Relaxed point defects in Y7Ge2S8Li3 (P-1)

Each is one defect in a periodic cell, named by the atoms that it adds and removes. Nearby atoms may have rearranged, and its site needn't be the most stable one. Unless it was free, the lattice is the bulk crystal's, which may come from another functional.

S in place of one Li atom (Ge6Li8S25Y21, charge -3), loosely relaxed in r2SCAN:
60
Lattice="2.2993 3.9022 -9.436 -8.0181 6.777 -0.0162 2.2857 9.6542 9.3904" pbc="T T T"
Y -2.258 8.902 -8.46
Y 1.17 7.231 -7.433
S -4.556 9.714 -7.121
Y -3.477 12.24 -6.555
S -1.155 7.911 -6.149
Li 1.2 3.691 -5.589
Li 0.004 10.475 -5.59
S 2.219 6.004 -5.214
Li -3.35 8.682 -4.741
S -1.189 4.456 -4.275
S -2.385 11.216 -4.309
Li -0.067 7.067 -3.959
Li -1.324 13.667 -3.933
S 3.488 9.451 -3.71
S 0.614 9.499 -3.442
S -5.735 9.476 -3.348
Y -3.462 5.207 -2.915
Y -4.579 11.939 -2.902
S -2.369 7.701 -2.372
S -3.216 14.14 -2.21
Y -0.027 3.43 -2.009
Y -1.238 10.262 -1.916
S 1.151 5.985 -1.494
Y 2.324 8.527 -1.476
S 0.05 12.735 -1.481
S -5.683 5.965 -1.397
Y -4.635 8.481 -1.01
Ge -2.283 4.238 -0.503
Ge 3.472 11.008 -0.51
Ge -3.513 10.981 -0.436
Y -1.122 6.762 -0.05
Y -2.259 13.476 0.09
Ge 0.051 9.251 0.412
Ge -1.164 16.036 0.389
Ge -6.923 9.273 0.453
Y 1.202 11.779 0.901
Y -5.716 11.788 1.081
S 2.274 14.332 1.327
S -3.456 7.514 1.43
S -4.571 14.299 1.42
Y -3.427 16.865 1.899
Y -2.241 10.043 1.955
S -0.017 5.865 2.285
S -1.064 12.546 2.39
Y 0.02 15.098 2.795
Y 1.224 8.335 2.881
S 2.299 10.915 3.219
S -4.518 10.729 3.284
Li -3.507 13.475 3.894
S -1.084 9.027 4.202
S -2.151 15.941 4.173
Li 0.001 11.567 4.642
S -5.336 14.838 5.124
Li -4.559 17.024 5.361
S -2.3 12.388 5.991
Y 0.118 7.867 6.355
S 1.098 10.613 7.002
Y -4.721 12.991 7.161
Y -1.204 11.363 8.303
Y 2.278 9.609 9.325

S in place of one Li atom (Ge6Li8S25Y21, charge -2, atomic moments summing to 0.7 μB), loosely relaxed in r2SCAN:
60
Lattice="2.2993 3.9022 -9.436 -8.0181 6.777 -0.0162 2.2857 9.6542 9.3904" pbc="T T T"
Y -2.257 8.91 -8.463
Y 1.174 7.23 -7.445
S -4.55 9.71 -7.114
Y -3.46 12.237 -6.56
S -1.143 7.916 -6.145
Li 1.2 3.69 -5.59
Li 0.022 10.447 -5.594
S 2.236 6.014 -5.22
Li -3.35 8.666 -4.756
S -1.184 4.457 -4.279
S -2.35 11.211 -4.298
Li -0.066 6.987 -3.969
Li -1.313 13.684 -3.928
S 3.294 9.529 -3.794
S 0.711 9.431 -3.402
S -5.737 9.47 -3.353
Y -3.461 5.2 -2.916
Y -4.59 11.937 -2.926
S -2.35 7.704 -2.392
S -3.251 14.192 -2.24
Y -0.016 3.437 -2.01
Y -1.235 10.261 -1.937
S 1.172 5.986 -1.478
S 0.042 12.737 -1.479
S -5.687 5.96 -1.407
Y 2.319 8.534 -1.372
Y -4.627 8.467 -1.025
Ge -2.281 4.239 -0.508
Ge -3.482 10.984 -0.451
Ge 3.472 11.024 -0.507
Y -1.131 6.764 -0.068
Y -2.258 13.487 0.075
Ge -6.904 9.275 0.447
Ge 0.046 9.254 0.412
Ge -1.167 16.045 0.383
Y 1.201 11.779 0.927
Y -5.711 11.786 1.073
S 2.28 14.332 1.333
S -3.449 7.52 1.419
S -4.573 14.296 1.412
Y -3.428 16.865 1.903
Y -2.247 10.044 1.962
S -0.017 5.863 2.257
S -1.066 12.557 2.381
Y 0.022 15.105 2.794
Y 1.205 8.318 2.871
S 2.299 10.88 3.24
S -4.52 10.734 3.288
Li -3.464 13.523 3.886
S -1.093 9.003 4.207
S -2.165 15.93 4.173
Li 0.006 11.595 4.641
S -5.355 14.755 5.141
Li -4.565 16.979 5.372
S -2.315 12.39 6.002
Y 0.09 7.975 6.416
S 1.105 10.618 7.009
Y -4.742 12.974 7.188
Y -1.208 11.373 8.309
Y -5.728 16.397 9.328

S in place of one Y atom (Ge6Li9S25Y20, charge +1), loosely relaxed in r2SCAN:
60
Lattice="2.2993 3.9022 -9.436 -8.0181 6.777 -0.0162 2.2857 9.6542 9.3904" pbc="T T T"
Y -2.332 8.939 -8.41
Y 1.122 7.196 -7.357
S -4.397 9.668 -6.906
Li 1.639 4.033 -6.465
Y -3.367 12.16 -6.454
S -1.127 7.963 -6.09
Li 0.032 10.351 -5.429
S 2.345 6.104 -5.181
Li -3.344 8.786 -4.776
Li -4.509 15.433 -4.651
S -1.108 4.813 -4.211
S -2.285 11.257 -4.193
Li -0.099 7.156 -3.91
Y 0.071 2.568 -3.812
Li -1.309 13.629 -3.804
S -5.41 9.387 -3.396
S 1.114 9.39 -3.289
Y -3.427 5.192 -2.891
Y -4.591 11.936 -2.829
Y 2.292 11.862 -2.848
S -2.326 7.693 -2.259
S -3.461 14.423 -2.336
Y -2.31 16.981 -1.953
Y -1.146 10.172 -1.932
S -5.631 5.941 -1.459
S -0.004 12.722 -1.399
S 1.193 5.95 -1.255
Ge -0.124 3.746 -1.195
Y -4.668 8.469 -0.995
Y 1.17 15.203 -1.025
Y 2.309 8.535 -0.94
Ge -2.285 4.231 -0.376
Ge -3.456 10.987 -0.429
Ge 3.451 11.065 -0.435
Y -2.281 13.505 0.038
Y -1.111 6.776 0.067
Ge -0.01 9.268 0.542
Ge -1.137 16.039 0.454
S -6.871 9.323 0.631
Y 1.209 11.817 1.023
Y -5.645 11.784 1.125
S -3.521 7.547 1.409
S 2.22 14.392 1.443
S -4.582 14.296 1.497
Y -2.284 10.048 2.015
Y -3.389 16.896 1.957
S 0.029 5.769 2.411
S -1.132 12.553 2.427
Y 1.116 8.286 2.948
Y -0.025 15.108 2.863
S 2.329 10.776 3.34
S -4.587 10.74 3.391
Li -3.316 13.28 3.863
S -1.231 8.86 4.244
S -2.294 15.746 4.239
Li -0.685 11.137 4.865
S -5.772 13.996 5.171
Li -4.313 15.928 5.605
S -2.32 12.373 6.132
S 0.884 10.507 6.781

S in place of one Y atom (Ge6Li9S25Y20, charge +3), relaxed in r2SCAN:
60
Lattice="2.2993 3.9022 -9.436 -8.0181 6.777 -0.0162 2.2857 9.6542 9.3904" pbc="T T T"
Y -2.466 9.012 -8.408
Y 0.84 7.4 -6.952
S -4.529 9.708 -6.769
S -1.483 7.998 -6.034
Li 1.185 3.893 -5.731
Li -0.116 10.678 -5.551
S 2.316 6.209 -5.153
Li -3.349 8.981 -4.682
S -1.032 4.579 -4.374
S -2.304 11.329 -4.366
Li -0.144 6.894 -3.61
S -5.624 9.419 -3.434
S 1.165 9.518 -3.383
Y -4.558 11.937 -2.961
Y -3.206 5.067 -2.863
S -3.42 14.446 -2.511
Y 0.031 3.158 -2.391
S -2.261 7.655 -2.367
Y -1.152 10.221 -2.079
S -5.419 5.727 -1.588
S 1.196 6.052 -1.496
S 0.128 12.701 -1.389
Y 2.287 8.47 -1.152
Y -4.629 8.398 -1.141
Ge -3.474 10.985 -0.534
Ge -1.96 4.045 -0.36
Ge -3.768 17.482 -0.193
S -7.052 7.857 -0.07
Y -2.376 13.536 -0.12
Y -1.084 6.795 -0.004
Ge 0.403 3.167 0.446
Ge 0.062 9.35 0.386
Ge -1.576 16.262 0.357
Y -5.683 11.945 0.989
Y 1.227 11.872 1.087
S -3.51 7.542 1.345
S -4.615 14.407 1.37
S 2.087 14.441 1.469
Y -2.331 10.077 1.902
S -1.15 12.601 2.226
S -0.026 5.905 2.387
Y -3.455 17.015 2.583
Y -5.951 8.356 2.657
Y 1.118 8.371 2.809
Y -0.141 15.111 2.852
S -4.65 10.767 3.203
S 2.144 10.858 3.41
Li -3.209 13.248 3.675
S -1.19 9.007 4.188
S -2.305 15.522 4.371
Li -6.846 11.582 4.616
Li -0.099 11.301 4.711
S -5.794 14.105 5.07
Li -3.561 9.721 5.324
Li -4.688 16.321 5.845
S -2.07 12.223 5.99
Y -0.017 8.075 6.39
S 1.008 10.488 6.839
Y -4.359 12.987 6.983
Y -1.073 11.283 8.378

S in place of one Y atom (Ge6Li9S25Y20, charge -1), relaxed in r2SCAN:
60
Lattice="2.2993 3.9022 -9.436 -8.0181 6.777 -0.0162 2.2857 9.6542 9.3904" pbc="T T T"
S -4.27 9.867 -6.863
S -1.087 7.97 -6.159
Li 0.922 4.267 -5.59
S 2.355 6.299 -5.243
Li -2.808 9.152 -4.88
S -1.116 4.616 -4.285
S -2.187 11.425 -4.311
Li -0.072 7.068 -3.908
S -5.769 9.458 -3.533
S 1.196 9.582 -3.409
Y -4.56 12.01 -3.017
Y -3.4 5.194 -2.891
S -2.267 7.769 -2.476
S -3.443 14.528 -2.543
Y -1.11 10.284 -2.06
Y -0.033 3.404 -2.047
S -5.635 5.949 -1.502
S 1.207 6.058 -1.548
S 0.037 12.814 -1.483
Y -4.638 8.514 -1.129
Y 2.385 8.639 -1.061
S 3.413 11.422 -0.85
Ge -3.416 11.052 -0.625
Ge -2.254 4.289 -0.504
Y -1.1 6.817 -0.112
Y -2.37 13.605 -0.108
Ge -6.905 9.191 0.346
Ge 0.081 9.341 0.375
Ge -1.176 16.156 0.429
Ge -3.611 16.396 0.747
Y -5.76 11.722 0.861
Y 1.285 11.867 0.909
Y -4.575 5.113 0.967
S -3.4 7.616 1.302
S 2.2 14.391 1.415
S -4.638 14.049 1.459
Y -2.258 10.163 1.844
Y -1.111 3.323 1.896
S -1.083 12.635 2.181
S 0.01 5.88 2.283
Y 1.209 8.371 2.768
Y -5.688 8.464 2.766
Y -0.01 15.135 2.83
S -4.529 10.875 3.227
S 1.988 10.961 3.359
Y -3.444 17.615 3.369
Li -2.125 6.654 3.764
Li -3.544 13.25 3.823
S -1.153 9.08 4.077
S -2.291 15.504 4.223
Li 1.062 4.885 4.627
Li -0.12 11.566 4.682
S -5.773 14.214 5.119
Li -3.52 9.984 5.424
S -2.352 12.38 6.062
Li -5.027 16.421 6.337
Y -0.094 8.207 6.359
S 0.914 10.735 6.793
Y -4.617 13.149 7.378
Y -1.159 11.418 8.378

S in place of one Y atom (Ge6Li9S25Y20, charge -3), loosely relaxed in r2SCAN:
60
Lattice="2.2993 3.9022 -9.436 -8.0181 6.777 -0.0162 2.2857 9.6542 9.3904" pbc="T T T"
Y -2.242 8.975 -8.376
Y 1.298 7.137 -7.356
S -4.602 9.639 -7.108
S -1.16 7.942 -6.113
Li 1.384 3.854 -5.533
Li -0.155 10.528 -5.502
Li -3.385 9.023 -4.891
S 1.835 6.249 -4.802
Li -4.6 15.267 -4.832
S -1.239 4.394 -4.284
S -2.254 11.24 -4.255
Li -0.197 7.062 -3.9
S -5.686 9.485 -3.398
S 1.158 9.549 -3.349
Y -4.539 11.972 -3.031
Y -3.406 5.175 -2.847
S -2.239 7.682 -2.409
S -3.423 14.469 -2.429
Y 0.001 3.488 -2.069
Y -1.137 10.235 -2.024
S -5.696 5.965 -1.452
S 0.06 12.751 -1.413
S 1.212 5.947 -1.337
Y -4.516 8.479 -1.075
Y 2.252 8.465 -1.072
Ge -3.415 11.012 -0.514
Ge 3.476 10.985 -0.528
Ge -2.259 4.233 -0.448
Y -1.105 6.732 0.016
Y -2.286 13.524 -0.029
Y -3.407 20.23 -0.027
Ge -6.938 9.234 0.142
Ge -1.139 16.042 0.428
Ge 0.016 9.273 0.461
Y 1.201 11.759 1.004
Y -5.674 11.639 1.158
S -3.381 7.543 1.325
S -4.6 14.313 1.357
S 2.327 14.3 1.414
Y -2.345 10.056 1.98
Y -3.419 16.845 1.957
S -6.432 9.288 2.288
S -1.052 12.606 2.307
S 0.016 5.822 2.397
Y 0.004 15.112 2.847
Y 1.146 8.302 2.869
S 2.286 10.749 3.313
S -4.235 11.254 3.427
Li -3.239 13.363 3.886
S -1.119 9.057 4.246
S -2.272 15.776 4.22
Li -0.054 11.572 4.696
S -5.736 14.183 5.17
Li -3.638 9.729 5.258
Li -4.639 16.602 5.47
S -2.224 12.388 6.127
Y 0.015 8.077 6.525
S 1.146 10.57 7.024
Y -4.562 13.068 7.381
Y -1.141 11.387 8.405

S in place of one Y atom (Ge6Li9S25Y20, charge -2, atomic moments summing to 0.6 μB), loosely relaxed in r2SCAN:
60
Lattice="2.2993 3.9022 -9.436 -8.0181 6.777 -0.0162 2.2857 9.6542 9.3904" pbc="T T T"
Y -2.245 8.973 -8.37
Y 1.23 7.183 -7.279
S -4.587 9.632 -7.111
S -1.179 7.944 -6.098
Li 1.416 3.84 -5.568
Li -0.15 10.541 -5.495
Li -3.385 9.023 -4.888
S 1.858 6.25 -4.817
Li -4.587 15.278 -4.813
S -1.247 4.401 -4.304
S -2.261 11.238 -4.253
Li -0.18 7.078 -3.899
S -5.676 9.479 -3.39
S 1.151 9.546 -3.345
Y -4.526 11.974 -3.021
Y -3.407 5.173 -2.865
S -2.24 7.672 -2.397
S -3.426 14.467 -2.423
Y 0.018 3.514 -2.157
Y -1.136 10.24 -2.021
S -5.67 5.946 -1.436
S 1.207 5.954 -1.352
S 0.054 12.744 -1.41
Y -4.496 8.455 -1.083
Y 2.255 8.465 -1.072
Ge -3.445 10.997 -0.502
Ge 3.474 10.992 -0.529
Ge -2.19 4.187 -0.432
Y -1.086 6.741 0.02
Y -2.294 13.522 -0.029
Y -3.407 20.224 -0.029
Ge -6.935 9.292 0.114
Ge -1.131 16.044 0.424
Ge 0.016 9.279 0.467
Y 1.196 11.77 1.011
Y -5.685 11.678 1.178
S -3.374 7.533 1.315
S -4.604 14.321 1.357
S 2.343 14.318 1.419
Y -2.347 10.054 1.989
Y -3.425 16.848 1.958
S -6.472 9.259 2.245
S -1.065 12.604 2.307
S 0.003 5.825 2.414
Y -0.014 15.106 2.835
Y 1.148 8.314 2.884
S 2.291 10.76 3.314
S -4.271 11.217 3.429
Li -3.242 13.338 3.879
S -1.123 9.07 4.244
S -2.276 15.767 4.22
Li -0.06 11.571 4.69
S -5.731 14.187 5.175
Li -3.639 9.721 5.282
Li -4.643 16.592 5.462
S -2.22 12.388 6.127
Y 0.011 8.078 6.516
S 1.158 10.573 7.029
Y -4.566 13.054 7.375
Y -1.138 11.363 8.398

Ge in place of one S atom (Ge7Li9S23Y21, charge -2), relaxed in r2SCAN:
60
Lattice="2.2993 3.9022 -9.436 -8.0181 6.777 -0.0162 2.2857 9.6542 9.3904" pbc="T T T"
Y -5.715 10.682 -9.443
Y -2.27 8.959 -8.419
Y 1.154 7.239 -7.45
S -4.612 9.724 -7.059
Y -3.41 12.241 -6.566
S -1.155 7.886 -6.094
Li -0.076 10.509 -5.662
Li 1.195 3.704 -5.505
S 2.28 6.218 -5.165
Li -3.445 8.738 -4.711
S -1.163 4.45 -4.284
S -2.318 11.263 -4.252
Li -0.044 6.969 -3.957
S -5.721 9.517 -3.374
S 1.156 9.534 -3.378
Y -3.412 5.204 -2.896
Y -4.571 11.979 -2.922
S -2.283 7.723 -2.452
S -3.447 14.512 -2.42
Y 0.006 3.44 -1.991
Y -1.148 10.228 -2.027
S -5.736 5.996 -1.499
S 1.178 5.993 -1.466
S 0.028 12.775 -1.469
Y 2.254 8.525 -1.065
Y -4.581 8.495 -1.013
Ge -2.288 4.247 -0.505
Ge 3.461 11.046 -0.512
Ge -3.417 11.068 -0.521
Y -1.156 6.776 -0.02
Y -2.295 13.55 -0.044
Ge -6.912 9.303 0.448
Ge 0.009 9.3 0.441
Ge -1.169 16.06 0.417
Y -5.697 11.803 0.989
Y 1.168 11.799 0.994
Ge -3.43 7.554 1.437
S -4.603 14.336 1.388
S 2.269 14.334 1.377
Y -3.433 16.887 1.942
Y -2.315 10.095 1.976
S -1.117 12.623 2.335
S 0.054 5.821 2.356
Y -0.019 15.125 2.827
Y 1.12 8.345 2.855
S 2.286 10.807 3.306
S -4.603 10.865 3.336
Li -3.423 13.333 3.875
S -2.295 15.83 4.205
S -1.084 9.153 4.275
Li -6.875 11.598 4.664
Li 0.01 11.609 4.679
S -5.754 14.132 5.115
Li -3.465 9.88 5.446
Li -4.601 16.633 5.481
S -2.291 12.396 6.042
Y 0.007 8.093 6.509
S 1.137 10.589 7.023
Y -4.588 13.111 7.393
Y -1.18 11.412 8.363

Ge in place of one S atom (Ge7Li9S23Y21, charge -1, atomic moments summing to 0.6 μB), loosely relaxed in r2SCAN:
60
Lattice="2.2993 3.9022 -9.436 -8.0181 6.777 -0.0162 2.2857 9.6542 9.3904" pbc="T T T"
Y -2.284 8.958 -8.43
Y 1.148 7.242 -7.438
S -4.604 9.719 -7.059
Y -3.432 12.236 -6.51
S -1.153 7.902 -6.108
Li -0.111 10.525 -5.626
Li 1.203 3.697 -5.521
S 2.279 6.218 -5.164
Li -3.43 8.734 -4.728
S -1.156 4.448 -4.282
S -2.318 11.264 -4.234
Li -0.049 6.976 -3.965
S -5.715 9.517 -3.387
S 1.156 9.531 -3.371
Y -3.412 5.198 -2.91
Y -4.579 11.994 -2.909
S -2.27 7.719 -2.475
S -3.454 14.507 -2.416
Y 0.016 3.439 -2.017
Y -1.135 10.228 -2.021
S -5.723 5.975 -1.501
S 0.024 12.773 -1.466
S 1.165 5.993 -1.45
Y -4.563 8.487 -1.089
Y 2.255 8.526 -1.06
Ge -2.253 4.232 -0.497
Ge 3.459 11.041 -0.512
Ge -3.422 11.059 -0.526
Y -3.427 20.318 -0.054
Y -1.16 6.789 -0.048
Y -2.295 13.553 -0.046
Ge 0 9.303 0.45
Ge -1.161 16.063 0.418
Ge -6.86 9.278 0.457
Y -5.686 11.815 1.002
Y 1.171 11.807 0.996
Ge -3.479 7.602 1.421
S -4.605 14.34 1.389
S 2.282 14.333 1.383
Y -3.439 16.881 1.947
Y -2.315 10.131 1.992
S 0.023 5.834 2.342
S -1.12 12.631 2.336
Y -0.012 15.123 2.827
Y 1.116 8.348 2.861
S 2.284 10.807 3.304
S -4.616 10.867 3.347
Li -3.428 13.336 3.881
S -2.282 15.83 4.206
S -1.101 9.146 4.268
Li 1.14 4.836 4.682
Li 0.01 11.594 4.675
S -5.755 14.135 5.119
Li -3.47 9.882 5.469
Li -4.606 16.619 5.476
S -2.283 12.393 6.049
Y 0.004 8.088 6.507
S 1.146 10.585 7.027
Y -4.59 13.096 7.386
Y -1.173 11.391 8.362

Ge in place of one Y atom (Ge7Li9S24Y20, charge +1), relaxed in r2SCAN:
60
Lattice="2.2993 3.9022 -9.436 -8.0181 6.777 -0.0162 2.2857 9.6542 9.3904" pbc="T T T"
Y -2.285 8.95 -8.418
Y 1.086 7.177 -7.428
S -4.48 9.662 -6.929
Y -3.441 12.136 -6.537
S -1.147 7.943 -6.095
Li 1.25 3.722 -5.62
Li 0.024 10.466 -5.558
S 2.326 6.192 -5.183
Li -3.401 8.744 -4.781
S -1.16 4.47 -4.287
S -2.264 11.292 -4.259
Li -0.056 6.954 -3.941
S -5.709 9.528 -3.364
S 1.196 9.538 -3.336
Y -3.395 5.182 -2.917
Y -4.565 11.985 -2.923
S -2.254 7.702 -2.402
S -3.454 14.527 -2.395
Y -0.001 3.447 -2.069
Y -1.126 10.228 -2.022
S -5.699 5.98 -1.499
S 0.013 12.776 -1.459
S 1.195 6.006 -1.423
Y -4.574 8.47 -1.116
Y 2.299 8.576 -1.04
Y 1.119 15.282 -1.021
Ge -2.264 4.249 -0.49
Ge -3.443 11.005 -0.507
Ge 3.541 11.306 -0.45
Y -1.125 6.768 -0.021
Y -2.312 13.557 -0.033
Ge -6.977 9.006 0.384
Ge 0.026 9.32 0.445
Ge -1.192 16.084 0.429
Y -5.729 11.74 0.966
Y 1.156 11.877 1.049
S -3.432 7.543 1.4
S -4.621 14.32 1.353
S 2.196 14.367 1.442
Y -2.308 10.086 1.963
Y -3.409 16.949 2.02
S 0.023 5.778 2.327
S -1.181 12.609 2.348
Y -0.038 15.135 2.847
Y 1.151 8.327 2.854
S -4.641 10.755 3.254
S 2.269 10.8 3.316
Li -3.37 13.36 3.873
S -1.133 9.065 4.214
S -2.303 15.814 4.229
Li -0.045 11.626 4.591
Li -6.87 11.583 4.656
S -5.755 14.119 5.125
Li -4.578 16.595 5.425
Li -3.458 9.838 5.494
S -2.266 12.361 6.05
Y -0.012 8.111 6.471
S 1.165 10.587 6.979
Y -4.533 13.1 7.361
Ge 2.319 9.704 8.982

Ge in place of one Y atom (Ge7Li9S24Y20, charge +3), loosely relaxed in r2SCAN:
60
Lattice="2.2993 3.9022 -9.436 -8.0181 6.777 -0.0162 2.2857 9.6542 9.3904" pbc="T T T"
Y -2.309 9.016 -8.374
Y 1.051 7.185 -7.351
S -4.491 9.689 -6.907
Y -3.454 12.172 -6.518
S -1.192 7.949 -6.086
Li 1.278 3.749 -5.618
Li 0.026 10.492 -5.529
S 2.317 6.2 -5.163
Li -3.389 8.777 -4.759
S -1.161 4.483 -4.304
S -2.266 11.299 -4.266
Li -0.072 6.977 -3.905
S -5.71 9.514 -3.374
S 1.194 9.519 -3.34
Y -3.379 5.192 -2.923
Y -4.557 11.976 -2.922
S -2.266 7.702 -2.391
S -3.443 14.522 -2.401
Y 0.016 3.437 -2.137
Y -1.125 10.219 -2.039
S -5.668 5.956 -1.471
S 1.175 5.972 -1.419
S 0.068 12.733 -1.429
Y -4.578 8.469 -1.126
Y 2.291 8.519 -1.061
Ge -2.263 4.199 -0.456
Ge -3.438 11.004 -0.502
Ge 3.679 11.243 -0.404
Y -2.321 13.539 -0.053
Y -1.128 6.777 -0.005
Ge -7.055 9.05 0.367
Ge 0.031 9.323 0.431
Ge -1.238 16.173 0.38
Y -5.718 11.767 0.979
Y 1.163 11.873 1.076
S -4.6 14.349 1.348
S -3.46 7.584 1.384
S 2.128 14.399 1.399
Y -2.312 10.094 1.974
Y -3.439 16.969 2.149
S 0.02 5.775 2.323
S -1.164 12.613 2.332
Y 1.142 8.326 2.842
Y -0.064 15.137 2.871
S -4.631 10.774 3.263
S 2.251 10.811 3.346
Li -3.353 13.333 3.81
S -1.123 9.053 4.222
S -2.309 15.796 4.258
Li -6.875 11.576 4.646
Li -0.057 11.614 4.571
S -5.749 14.115 5.092
Li -3.463 9.799 5.458
Li -4.607 16.58 5.457
S -2.215 12.349 6.022
Y 0.003 8.071 6.443
S 1.174 10.549 6.99
Y -4.486 13.085 7.222
Y -1.161 11.34 8.356
Ge 2.33 9.716 8.983

Ge in place of one Y atom (Ge7Li9S24Y20, charge -1), relaxed in r2SCAN:
60
Lattice="2.2993 3.9022 -9.436 -8.0181 6.777 -0.0162 2.2857 9.6542 9.3904" pbc="T T T"
Y -2.26 8.939 -8.352
S -4.603 9.758 -7.086
Y -3.474 12.258 -6.501
S -1.345 8.026 -6.014
Li -0.036 10.263 -5.58
Li 1.296 3.861 -5.49
S 2.378 6.154 -5.102
Li 3.338 8.598 -4.802
Li -3.388 8.684 -4.731
S -1.137 4.503 -4.29
S -2.278 11.284 -4.265
Li 0.099 6.997 -4.223
S -5.713 9.512 -3.357
S 1.154 9.505 -3.371
Y -3.41 5.222 -2.899
Y -4.561 11.981 -2.889
S -3.434 14.495 -2.383
S -2.347 7.73 -2.347
Y 0.004 3.458 -2.01
Y -1.148 10.212 -2.015
S 0.013 12.772 -1.486
S -5.71 5.996 -1.431
S 1.175 5.989 -1.404
Y 2.26 8.518 -1.06
Y -4.63 8.529 -1.023
Ge -2.27 4.274 -0.507
Ge -3.408 11.034 -0.47
Ge 3.45 11.034 -0.514
Y -1.138 6.785 0.008
Y -2.288 13.555 -0.018
Y 4.543 13.557 -0.033
Ge -6.9 9.314 0.445
Ge -0.011 9.298 0.449
Ge -1.161 16.083 0.428
Y -5.711 11.824 1.029
Y 1.173 11.81 1.006
S 2.235 14.307 1.306
S -3.469 7.566 1.436
S -4.585 14.345 1.398
Ge -1.019 3.402 1.527
Y -2.286 10.118 1.995
Y -3.439 16.884 1.959
S 0.029 5.857 2.331
S -1.124 12.631 2.353
Y 0.052 15.188 2.842
Y 1.131 8.337 2.872
S -4.593 10.813 3.328
S 2.285 10.8 3.303
Li -3.388 13.38 3.892
S -1.115 9.098 4.242
S -2.286 15.819 4.218
Li 0.009 11.628 4.66
S -5.743 14.14 5.133
Li -3.48 9.823 5.511
Li -4.597 16.643 5.469
S -2.282 12.411 6.053
Y 0.002 8.072 6.497
S 1.123 10.602 7.017
Y -4.589 13.106 7.395
Y -1.19 11.381 8.368

Ge in place of one Y atom (Ge7Li9S24Y20, charge +2, atomic moments summing to 0.6 μB), loosely relaxed in r2SCAN:
60
Lattice="2.2993 3.9022 -9.436 -8.0181 6.777 -0.0162 2.2857 9.6542 9.3904" pbc="T T T"
Y -2.298 8.991 -8.393
Y 1.074 7.175 -7.39
S -4.487 9.677 -6.923
Y -3.447 12.158 -6.529
S -1.167 7.945 -6.09
Li 1.254 3.731 -5.622
Li 0.021 10.471 -5.554
S 2.319 6.193 -5.171
Li -3.403 8.755 -4.776
S -1.165 4.474 -4.292
S -2.268 11.291 -4.263
Li -0.065 6.959 -3.931
S -5.712 9.52 -3.367
S 1.195 9.529 -3.338
Y -3.391 5.186 -2.913
Y -4.563 11.982 -2.92
S -2.264 7.7 -2.393
S -3.446 14.528 -2.393
Y 0.006 3.438 -2.097
Y -1.126 10.222 -2.028
S -5.686 5.973 -1.482
S 1.18 5.99 -1.418
S 0.039 12.759 -1.448
Y -4.577 8.472 -1.116
Y 2.293 8.553 -1.05
Ge -2.273 4.222 -0.465
Ge -3.444 11.002 -0.507
Ge 3.606 11.279 -0.433
Y -1.129 6.777 -0.011
Y -2.317 13.534 -0.045
Ge -7.013 9.026 0.378
Ge 0.03 9.318 0.44
Ge -1.202 16.124 0.396
Y -5.723 11.747 0.973
Y 1.16 11.87 1.058
S -3.445 7.564 1.396
S -4.607 14.334 1.35
S 2.164 14.377 1.423
Y -2.309 10.092 1.967
Y -3.422 16.959 2.076
S 0.022 5.777 2.323
S -1.169 12.612 2.342
Y 1.145 8.33 2.846
Y -0.046 15.135 2.86
S -4.637 10.763 3.258
S 2.266 10.807 3.328
Li -3.362 13.357 3.858
S -1.126 9.064 4.218
S -2.303 15.808 4.244
Li -0.049 11.628 4.579
Li -6.869 11.58 4.652
S -5.75 14.12 5.104
Li -4.576 16.588 5.432
Li -3.457 9.825 5.489
S -2.246 12.357 6.038
Y -0.006 8.091 6.453
S 1.168 10.567 6.983
Y -4.514 13.104 7.291
Y -1.161 11.356 8.38
Ge 2.325 9.71 8.983

Li in place of one S atom (Ge6Li10S23Y21, charge +1), loosely relaxed in r2SCAN:
60
Lattice="2.2993 3.9022 -9.436 -8.0181 6.777 -0.0162 2.2857 9.6542 9.3904" pbc="T T T"
Y -2.252 8.938 -8.446
Y 1.147 7.199 -7.506
S -4.548 9.744 -7.116
Y -3.439 12.214 -6.59
S -1.13 7.934 -6.137
Li -0.048 10.452 -5.616
Li 1.142 3.644 -5.538
S 2.349 6.25 -5.212
Li -3.389 8.696 -4.751
Li 2.822 8.746 -4.812
S -1.157 4.458 -4.306
S -2.293 11.221 -4.312
Li -0.112 6.941 -3.94
Li -0.841 13.219 -3.799
S -5.705 9.524 -3.394
S 1.101 9.51 -3.354
Y -4.564 11.993 -2.95
Y -3.431 5.188 -2.941
S -3.413 14.522 -2.503
S -2.31 7.692 -2.419
Y 0.001 3.432 -2.034
Y -1.165 10.19 -2.018
S -5.711 6.006 -1.489
S 1.179 5.984 -1.465
S 0.033 12.744 -1.509
Y -4.6 8.522 -1.066
Y 2.269 8.51 -1.069
Ge -2.293 4.242 -0.54
Ge -3.421 11.047 -0.511
Ge 3.433 11.047 -0.514
Y -2.284 13.557 -0.087
Y -1.158 6.764 -0.046
Ge -6.879 9.296 0.431
Ge -0.022 9.261 0.446
Ge -1.145 16.057 0.402
Y -5.717 11.822 0.944
Y 1.164 11.787 0.992
S 2.264 14.315 1.335
S -3.447 7.547 1.395
S -4.575 14.322 1.38
Y -3.422 16.892 1.924
Y -2.281 10.096 1.961
S -0.005 5.8 2.317
S -1.143 12.621 2.314
Y 1.157 8.302 2.841
Y 0.033 15.131 2.806
S 2.295 10.78 3.293
Li -3.071 13.677 3.649
S -1.108 9.047 4.223
S -2.235 15.907 4.186
Li 0.014 11.556 4.63
Li -4.643 11.611 4.811
S -5.775 13.872 5.044
Li -4.527 16.828 5.478
S -2.413 12.367 5.926
Y 0.041 8.042 6.486
S 1.139 10.567 6.963
Y -4.591 13.152 7.444
Y -1.189 11.388 8.291
Y -5.724 16.436 9.349
